Relaxed structures: amorphous Si36P25Zn23Al16 oxide

A learned potential made each cell by melting and quenching, and DFT then relaxed it at 0 K.

A cell of the glass, with its volume free (Al5O64P9Si13Zn8), relaxed in r2SCAN+rVV10:
99
Lattice="11.2934 0 0 0 11.2934 0 0 0 11.2934" pbc="T T T"
O 7.415 6.274 0.145
O 10.683 4.638 0.402
O 6.263 3.62 0.717
P 5.503 2.316 0.764
O 3.898 2.7 0.847
O 10.396 9.31 0.932
Al 8.654 9.59 1.05
Zn 2.514 8.481 1.201
O 9.969 1.532 1.515
Zn 10.946 3.187 1.549
P 7.218 6.874 1.472
O 0.909 7.038 1.563
O 5.694 7.203 1.688
O 7.981 8.16 1.739
O 1.587 2.983 1.814
O 3.211 4.954 1.812
O 1.61 10.023 1.757
P 3.006 3.456 1.896
O 5.813 1.521 2.01
O 5.257 9.633 2.223
Si 0.134 9.736 2.179
O 8.402 10.937 2.171
P 9.553 0.596 2.612
O 7.568 5.943 2.661
O 3.583 7.801 2.68
O 10.148 6.404 2.787
P 5.069 8.241 2.75
O 9.208 3.897 2.877
P 0.261 7.032 2.946
Zn 6.215 11.227 2.905
O 10.738 10.969 2.994
O 3.661 3.026 3.26
Si 8.971 5.421 3.308
O 11.281 8.513 3.314
Zn 2.941 6.042 3.362
O 9.084 1.254 3.886
O 1.125 6.309 3.934
O 5.641 7.919 4.102
Al 9.158 2.948 4.378
O 6.507 10.86 4.736
Si 3.531 3.299 4.846
O 10.795 3.294 4.852
O 8.847 5.449 4.906
O 3.38 4.949 5.135
O 7.635 2.752 5.238
O 2.145 2.695 5.323
Zn 6.163 9.209 5.447
O 0.222 0.929 5.457
O 4.89 2.743 5.478
Si 0.582 2.486 5.701
O 10.641 7.147 5.914
Zn 7.465 0.616 5.972
O 0.688 9.636 6.018
Si 6.352 2.983 6.19
Si 9.443 6.159 6.28
O 3.32 7.205 6.363
Si 0.699 11.128 6.527
Si 2.992 5.632 6.64
O 8.671 10.639 6.711
O 6.326 4.476 6.783
Al 0.126 8.28 6.939
O 8.239 6.868 7.026
O 5.767 8.053 6.967
O 3.934 9.836 6.991
O 2.091 0.383 7.077
O 1.478 5.302 7.079
O 10.083 4.952 7.155
O 6.544 1.8 7.298
O 0.448 2.917 7.27
Si 4.179 8.255 7.292
Si 0.214 4.454 7.707
O 3.978 5.008 7.755
P 9.637 10.366 7.828
O 10.876 11.283 7.787
O 10.059 8.929 7.912
Si 3.259 11.026 7.975
Al 7.007 7.35 8.076
Si 5.532 4.742 8.19
O 1.249 7.971 8.221
O 4.181 0.913 8.437
O 3.804 7.943 8.836
O 6.227 6.013 8.901
Al 5.693 1.562 8.978
O 7.349 8.772 9.046
O 6.538 11.159 9.03
O 5.734 3.458 9.146
O 2.537 10.171 9.172
O 8.97 10.707 9.216
O 0.111 4.551 9.331
Si 2.32 8.555 9.251
P 7.497 10.175 9.589
O 8.932 4.336 9.873
O 10.144 6.546 10.19
P 10.217 5.012 10.302
Zn 7.117 4.516 10.524
O 1.905 8.113 10.737
O 5.619 1.487 10.799
Zn 0.07 7.581 11.133
O 7.578 10.111 11.097

A cell of the glass, with its volume free (Al6O63P8Si13Zn8), relaxed in r2SCAN+rVV10:
98
Lattice="11.1553 0 0 0 11.1553 0 0 0 11.1553" pbc="T T T"
O 5.088 3.407 0.425
O 5.679 9.176 0.53
O 3.36 10.135 0.834
O 5.339 0.493 0.916
Si 0.918 1.52 0.909
Si 1.759 9.86 1.004
O 10.607 2.142 1.074
Zn 6.281 2.15 1.114
P 4.865 10.257 1.177
O 8.044 2.566 1.274
O 0.5 6.326 1.281
O 1.111 0.086 1.582
O 2.015 2.574 1.6
O 10.011 8.322 1.555
Si 9.341 2.359 2.11
Si 0.193 7.683 2.143
O 1.473 8.686 2.085
O 4.835 9.98 2.734
O 9.293 1.013 3.115
P 2.07 3 3.079
O 9.745 3.518 3.189
O 7.139 11.086 3.226
O 2.163 4.493 3.262
O 3.3 2.289 3.719
O 0.828 2.391 3.783
O 11.138 7.348 3.751
Si 6.008 10.06 3.841
O 6.659 8.507 3.865
P 8.072 0.866 4.089
O 7.427 2.199 4.324
O 9.046 8.496 4.304
Si 10.693 3.262 4.483
P 7.673 8.062 4.938
P 10.501 8.149 4.911
Al 1.797 5.036 4.998
O 0.148 4.589 5.057
O 11.15 9.49 5.148
O 7.708 6.583 5.182
O 8.472 0.094 5.331
O 5.654 10.526 5.286
P 3.527 2.441 5.364
O 4.988 2.53 5.541
O 1.986 6.668 5.529
O 10.103 2.273 5.657
O 2.796 3.738 5.715
Zn 6.643 3.36 5.777
O 2.931 1.204 5.968
O 10.266 7.319 6.144
O 7.455 8.797 6.233
Zn 10.034 10.661 6.206
O 9.032 4.43 6.502
Al 7.941 5.727 6.749
O 6.376 4.967 6.829
Al 6.3 10.026 6.922
Si 9.335 2.939 6.98
Si 1.999 6.818 7.128
Zn 3.845 0.05 7.22
O 7.779 2.321 7.164
O 4.67 9.39 7.228
O 3.568 6.986 7.545
O 5.894 0.526 7.586
O 1.511 5.419 7.748
O 1.213 8.062 7.922
Zn 10.334 7.937 8.038
O 9.734 9.945 7.957
Si 6.906 1.537 8.331
O 10.159 2.62 8.29
O 8.553 6.488 8.304
Si 4.34 8.215 8.287
Zn 5.386 5.492 8.384
O 2.371 0.324 8.525
O 1.887 2.834 8.584
O 7.156 9.618 8.569
O 5.622 7.416 8.831
Si 8.539 10.341 9.04
Al 2.167 4.528 9.058
O 8.087 0.759 9.152
O 6.022 2.58 9.191
P 2.296 1.579 9.323
O 3.963 4.37 9.302
O 3.496 8.943 9.415
Al 1.877 8.423 9.594
Zn 10.366 3.707 9.723
O 6.858 5.197 9.701
P 8.151 5.924 9.758
O 3.656 1.848 10.015
Si 4.745 3.118 10.078
O 10.728 7.295 10.113
Zn 6.508 8.505 10.132
O 0.819 4.656 10.32
O 2.087 6.791 10.272
O 9.259 5.089 10.366
O 1.246 1.434 10.483
O 9.001 9.75 10.452
O 8.057 7.24 10.637
O 1.124 9.488 10.742
Si 0.682 6.233 10.815
Al 9.517 8.235 11.073

A cell of the glass, with its volume free (Al6O66P10Si12Zn8), relaxed in r2SCAN+rVV10:
102
Lattice="11.2271 0 0 0 11.2271 0 0 0 11.2271" pbc="T T T"
O 0.099 5.888 0.072
O 8.518 3.815 0.249
Al 4.203 6.045 0.187
O 5.598 7.11 0.156
O 2.508 6.745 0.306
P 1.029 7.059 0.351
O 1.78 3.573 0.462
Zn 9.464 5.497 0.548
O 8.398 7.244 0.798
O 9.613 10.302 0.85
O 10.746 1.314 0.948
O 8.418 1.297 1.34
P 3.73 10.58 1.283
O 0.552 7.894 1.508
Zn 9.978 8.594 1.494
O 5.289 10.509 1.483
P 9.715 0.39 1.611
Zn 7.275 3.428 1.574
O 4.356 5.333 1.792
O 3.077 9.349 1.802
O 3.221 0.639 1.962
Al 1.232 3.724 2.122
O 10.72 3.834 2.156
O 6.485 8.396 2.345
O 9.187 5.637 2.648
O 5.993 2.678 2.759
O 2.044 5.133 2.777
P 6.049 9.779 2.758
Zn 7.952 7.213 2.915
O 7.234 10.676 3.039
O 9.912 0.22 3.104
O 1.724 2.43 3.109
P 3.52 5.42 3.061
P 9.683 4.287 3.201
Zn 7.613 1.46 3.27
O 8.489 3.349 3.266
Si 2.707 1.257 3.394
O 9.473 8.448 3.406
Zn 3.576 8.54 3.637
O 3.681 6.695 3.822
O 5.036 9.78 3.872
Si 5.009 2.941 4.025
O 4.079 4.27 3.953
O 1.93 0.094 4.207
O 4.032 1.664 4.206
O 0.379 9.482 4.362
Zn 8.799 10.431 4.378
O 10.371 4.368 4.545
O 7.401 6.749 4.708
Si 10.422 8.378 4.731
O 8.044 0.874 5.045
P 1.569 10.127 5.078
O 11.093 7.032 5.209
O 2.68 9.169 5.28
O 5.806 3.072 5.406
Al 10.664 5.476 5.844
O 9.491 9.16 5.839
P 7.657 6.326 6.097
O 1.055 10.753 6.412
Si 8.002 1.393 6.547
O 6.641 5.248 6.515
O 9.039 5.855 6.47
O 8.075 3.039 6.681
Si 6.576 3.629 6.687
O 0.557 4.726 6.902
O 7.352 7.541 7.079
O 9.304 0.771 7.276
O 6.593 1.058 7.26
O 3.253 4.767 7.463
Zn 9.085 8.603 7.643
Si 1.747 4.86 7.935
O 1.216 8.686 7.938
Si 1.079 10.318 7.986
O 5.759 3.449 8.115
O 5.169 6.547 8.269
O 10.377 7.409 8.47
Si 6.34 7.56 8.456
Al 4.6 4.906 8.576
O 6.018 9.151 8.627
Al 5.714 1.577 8.661
O 1.481 6.351 8.668
O 10.955 10.718 8.743
O 2.378 10.87 8.704
Si 9.479 0.201 8.774
P 0.595 7.575 8.816
O 8.437 10.106 8.852
O 4.063 1.589 9.152
O 1.678 3.777 9.171
O 7.452 7.194 9.596
Si 6.907 10.137 9.617
O 6.355 0.385 9.786
Si 2.958 0.674 9.8
O 9.125 1.255 9.87
O 4.29 4.82 10.238
O 1.671 1.571 10.273
O 0.8 8.068 10.284
P 1.165 3.05 10.411
O 10.899 3.157 10.372
O 7.079 9.332 11.005
O 3.499 10.89 11.011
Si 7.068 7.7 11.146
Al 9.53 2.324 11.202

A cell of the glass, with its volume free (Al6O63P8Si13Zn8), relaxed in r2SCAN+rVV10:
98
Lattice="10.9306 0 0 0 10.9306 0 0 0 10.9306" pbc="T T T"
O 6.615 8.376 0.093
O 0.511 9.599 0.07
P 8.633 1.328 0.281
P 5.079 4.7 0.262
O 1.79 3.915 0.529
O 8.738 10.645 0.506
O 5.52 3.321 0.607
P 9.722 5.833 0.577
O 8.48 6.809 0.669
Si 6.88 6.948 0.766
O 5.072 0.241 0.969
O 10.794 6.816 1.182
Zn 1.918 6.875 1.228
O 4.272 5.47 1.313
Al 1.305 10.096 1.493
O 9.504 4.718 1.569
O 2.559 0.365 1.758
O 8.75 1.569 1.91
P 1.664 3.909 2.089
O 2.058 8.569 2.119
Al 9.275 10.743 2.213
Si 4.097 0.303 2.273
O 6.464 6.806 2.356
O 2.994 3.331 2.54
O 1.509 5.353 2.548
O 0.037 10.708 2.526
O 0.574 2.975 2.569
Zn 9.439 3.183 2.893
Al 4.97 5.924 2.884
O 4.336 9.738 2.921
O 4.696 1.588 3.09
Zn 10.745 6.626 3.116
O 8.375 9.626 3.191
O 3.848 7.124 3.318
Si 3.226 8.588 3.302
O 5.266 4.327 3.471
Zn 0.941 1.192 3.573
Si 4.258 3.068 3.557
Zn 7.601 7.769 3.731
O 9.045 6.52 4.233
O 10.094 1.689 4.454
O 8.765 4.08 4.539
O 2.433 0.742 4.564
O 0.653 7.377 4.643
O 2.532 9.024 4.665
Al 7.8 10.236 4.733
O 6.971 0.825 4.767
O 3.658 3.13 5.045
O 6.829 8.851 5.15
O 10.877 5.142 5.327
P 9.235 5.315 5.252
Si 2.808 10.419 5.474
O 9.229 10.649 5.742
P 9.697 1.177 5.827
P 0.828 6.429 5.798
O 2.305 5.955 5.901
O 4.674 7.32 5.949
O 4.346 10.289 5.919
Si 6.965 1.671 6.117
O 6.062 2.986 6.146
Al 5.362 8.9 6.136
Si 4.494 3.331 6.403
O 8.553 2.03 6.455
O 8.773 5.641 6.646
Si 3.735 6.293 6.7
O 1.786 10.318 6.738
O 10.896 1.327 6.777
O 4.431 4.858 6.889
O 0.348 6.843 7.149
O 6.417 0.753 7.346
O 3.853 2.318 7.462
Si 0.878 0.289 7.688
O 5.936 9.213 7.779
O 3.438 6.865 8.174
Zn 9.807 6.428 8.336
P 6.479 10.517 8.355
O 10.784 10.34 8.529
O 1.807 1.131 8.675
Si 2.954 2.236 8.795
O 7.899 10.352 8.788
O 2.104 3.681 8.889
O 1.501 8.386 8.968
Si 2.74 7.519 9.445
O 9.784 8.135 9.442
O 5.524 0.004 9.491
Si 0.162 9.107 9.524
O 4.12 4.705 9.985
O 3.889 2.008 10.052
Si 2.463 4.596 10.133
O 9.958 5.455 10.072
Zn 8.303 9.138 10.206
O 2.041 6.177 10.26
O 9.745 1.925 10.483
O 3.647 8.181 10.569
Al 5.448 1.537 10.724
O 7.228 1.637 10.736
Zn 4.982 9.495 10.816
O 6.279 5.643 10.86

A cell of the glass, with its volume free (Al5O65P9Si13Zn9), relaxed in r2SCAN+rVV10:
101
Lattice="10.9675 0 0 0 10.9675 0 0 0 10.9675" pbc="T T T"
O 3.275 4.666 0.07
O 5.641 9.189 0.088
O 2.29 9.852 0.093
Al 8.373 5.821 0.167
P 10.411 3.374 0.354
O 9.937 6.641 0.441
O 2.295 2.22 0.53
O 6.355 4.542 0.487
O 4.84 6.873 0.612
O 7.297 7.3 0.587
P 5.954 7.879 0.89
Zn 5.372 0.061 1.001
O 0.797 8.082 1.219
Si 1.592 9.49 1.499
P 10.435 7.38 1.648
O 3.723 0.408 1.824
O 7.78 2.59 1.755
Si 7.094 4.069 1.814
Si 3.059 1.831 1.897
O 10.588 3.243 1.891
O 8.23 5.189 2.034
O 9.451 8.526 2.007
O 0.481 10.584 2.005
O 4.186 3.038 2.113
O 5.879 8.369 2.367
O 2.581 9.126 2.72
O 6.373 0.592 2.79
O 9.146 0.556 2.792
Si 7.759 1.401 2.83
O 10.736 6.484 2.836
Al 9.963 9.969 2.787
Zn 0.178 1.544 2.863
O 6.111 4.064 3.14
Zn 9.891 4.801 3.054
O 2.031 2.013 3.152
P 4.715 3.491 3.497
Si 5.926 8.355 4.018
O 3.883 4.597 4.069
Si 3.142 9.417 4.179
O 7.638 2.105 4.32
O 10.519 9.369 4.33
O 4.783 2.258 4.394
O 4.266 8.224 4.424
Al 5.559 0.413 4.452
O 6.554 6.987 4.544
O 3.824 10.84 4.512
O 9.665 3.558 4.56
O 6.372 9.757 4.567
O 0.611 0.577 4.863
Zn 2.567 1.457 4.932
Zn 4.058 6.233 4.969
P 8.35 3.166 5.211
O 1.915 9.417 5.307
P 0.42 10.103 5.351
O 7.438 4.338 5.465
O 1.314 4.757 5.821
Al 6.929 5.976 5.932
O 2.505 6.989 5.897
O 5.815 0.743 6.201
O 8.534 2.319 6.474
O 5.257 5.865 6.542
O 2.128 2.028 6.727
P 1.77 5.89 6.72
O 10.922 9.882 6.739
Zn 0.662 3.358 6.931
O 8.196 6.509 6.973
Zn 2.893 8.598 7.247
P 5.288 0.368 7.545
O 0.684 6.499 7.544
O 2.929 5.297 7.621
O 4.498 10.03 7.646
Zn 10.888 8.235 7.89
Si 9.084 2.519 8.014
O 10.15 3.687 7.99
Si 4.415 5.982 7.957
O 4.387 1.543 8.055
Si 2.761 1.761 8.195
O 4.057 7.514 8.336
O 9.873 1.124 8.36
P 8.086 7.15 8.393
O 6.765 7.891 8.38
O 6.472 0.229 8.53
O 9.212 8.132 8.642
O 1.618 8.928 8.639
O 2.161 0.49 8.956
O 7.762 2.492 8.977
O 2.414 3.073 9.052
O 5.155 5.213 9.111
Zn 5.316 8.773 9.127
O 8.102 6 9.398
Si 1.526 10.153 9.652
Si 7.108 1.201 9.751
Si 9.892 0.634 9.895
O 10.931 10.403 10.071
O 8.373 0.324 10.36
Si 2.25 3.564 10.592
O 0.692 4.086 10.743
O 5.965 1.419 10.8
O 10.43 1.899 10.824
Al 4.885 5.25 10.807
O 9.196 4.113 10.888

A cell of the glass, with its volume free (Al5O64P9Si13Zn8), relaxed in r2SCAN+rVV10:
99
Lattice="11.2612 0 0 0 11.2612 0 0 0 11.2612" pbc="T T T"
Al 3.382 7.352 0.147
O 0.486 9.22 0.077
O 9.089 0.466 0.318
Zn 10.936 0.91 0.344
O 2.531 2.425 0.4
O 0.161 4.271 0.405
O 3.647 5.591 0.508
O 7.72 7.356 0.505
Al 5.426 5.632 0.586
P 8.206 1.613 0.743
P 0.308 7.784 0.764
O 6.704 9.714 0.764
Zn 1.98 4.867 0.918
O 3.531 8.978 0.856
O 1.672 7.153 0.97
P 5.985 11.037 0.994
O 6.99 0.889 1.519
O 8.855 2.603 1.657
O 0.527 1.701 1.773
P 2.005 2.263 1.835
Zn 10.619 3.43 2.103
O 10.9 8.023 2.142
O 5.015 10.793 2.177
O 5.614 5.624 2.302
Si 4.177 9.34 2.271
O 1.858 3.649 2.477
O 2.877 1.325 2.64
O 5.308 8.25 2.735
Si 5.015 6.721 3.276
O 3.077 9.428 3.456
O 3.395 6.791 3.573
Si 10.911 7.803 3.798
O 10.353 3.913 3.903
O 10.272 6.355 4.209
O 1.145 7.817 4.302
Si 2.721 8.083 4.339
Zn 3.25 1.893 4.384
O 10.096 9.025 4.423
O 5.638 6.508 4.745
O 7.791 8.024 4.774
O 5.013 2.268 4.874
P 10.383 4.964 4.965
Si 8.768 9.209 5.358
O 8.217 10.687 5.392
O 1.952 2.087 5.664
Si 6.641 7.334 5.656
O 0.374 4.927 5.839
O 3.197 8.338 5.833
O 6.88 3.561 5.87
O 9.222 4.873 5.952
P 5.772 2.565 6.129
O 5.996 8.533 6.565
O 7.085 6.27 6.82
Zn 7.902 0.452 6.896
O 6.195 1.374 6.936
Al 7.776 4.656 6.912
O 9.047 8.72 6.902
O 4.718 3.455 7.067
Al 4.343 8.484 7.072
Si 1.796 1.709 7.161
O 2.47 0.22 7.447
O 11.137 7.166 7.41
Al 0.515 5.579 7.479
O 2.251 5.804 7.553
O 0.293 1.649 7.712
O 4.453 6.924 7.938
Si 9.854 7.867 8.011
O 2.574 2.812 8.176
O 9.066 0.9 8.277
Zn 7.021 7.582 8.291
O 3.926 9.692 8.268
P 4.01 3.324 8.435
O 7.619 3.942 8.499
P 3.288 6.187 8.56
O 8.839 6.832 8.729
P 2.737 10.532 8.652
Si 10.47 1.261 8.836
O 1.514 9.545 8.782
O 0.016 4.705 8.914
O 3.892 4.777 9.032
O 10.248 8.966 9.157
O 4.743 2.506 9.418
O 6.711 8.804 9.601
O 2.754 6.971 9.734
O 11.174 0.055 9.829
Si 0.222 9.709 9.776
O 2.786 0.036 9.921
O 10.551 2.415 10.021
Si 7.608 3.872 10.1
Si 10.672 4.059 10.238
O 9.097 4.519 10.543
Zn 8.935 6.576 10.644
Zn 3.85 1.408 10.764
O 7.592 2.333 10.761
O 6.464 4.71 10.821
O 5.337 0.293 11.032
O 10.742 6.943 11.128
Si 6.617 8.296 11.106
O 5.252 7.335 11.208
